Relaxed crystal structures

MgF2 (P42/mnm), relaxed in PBE:
{"group": "P4_2/mnm", "cell": {"a": 4.699, "c": 3.093}, "sites": [["Mg", "2a", 0, 0, 0], ["F", "4f", 0.3036, 0.3036, 0]]}

MgF2 (Fd-3m), relaxed in PBE:
{"group": "Fd-3m", "origin": 2, "cell": {"a": 8.691}, "sites": [["Mg", "8a", 0.125, 0.125, 0.125], ["F", "16c", 0, 0, 0]]}

MgF2 (P63/mmc), relaxed in PBE:
{"group": "P6_3/mmc", "cell": {"a": 10.827, "c": 6.145}, "sites": [["Mg", "6h", 0.4423, 0.8846, 0.25], ["F", "6h", 0.2431, 0.4862, 0.25], ["F", "6g", 0.5, 0, 0]]}

MgF2 (P-4m2), relaxed in PBE:
{"group": "P-4m2", "cell": {"a": 8.182, "c": 7.608}, "sites": [["Mg", "1a", 0, 0, 0], ["Mg", "4j", 0.2708, 0, 0.3805], ["F", "4j", 0.1824, 0, 0.1516], ["F", "4i", 0.182, 0.182, 0.5], ["F", "2g", 0.5, 0, 0.3796]]}

MgF2 (P42/m), relaxed in PBE:
{"group": "P4_2/m", "cell": {"a": 10.073, "c": 3.103}, "sites": [["Mg", "2d", 0, 0.5, 0.5], ["Mg", "4j", 0.0165, 0.768, 0], ["F", "4j", 0.8516, 0.0841, 0], ["F", "4j", 0.9121, 0.5944, 0], ["F", "4j", 0.6733, 0.8968, 0]]}

MgF2 (P42/mmc), relaxed in PBE:
{"group": "P4_2/mmc", "cell": {"a": 8.124, "c": 10.506}, "sites": [["Mg", "2e", 0, 0, 0.25], ["Mg", "4j", 0.3248, 0, 0], ["F", "8o", 0, 0.1859, 0.3572], ["F", "4k", 0.1578, 0.5, 0.5]]}
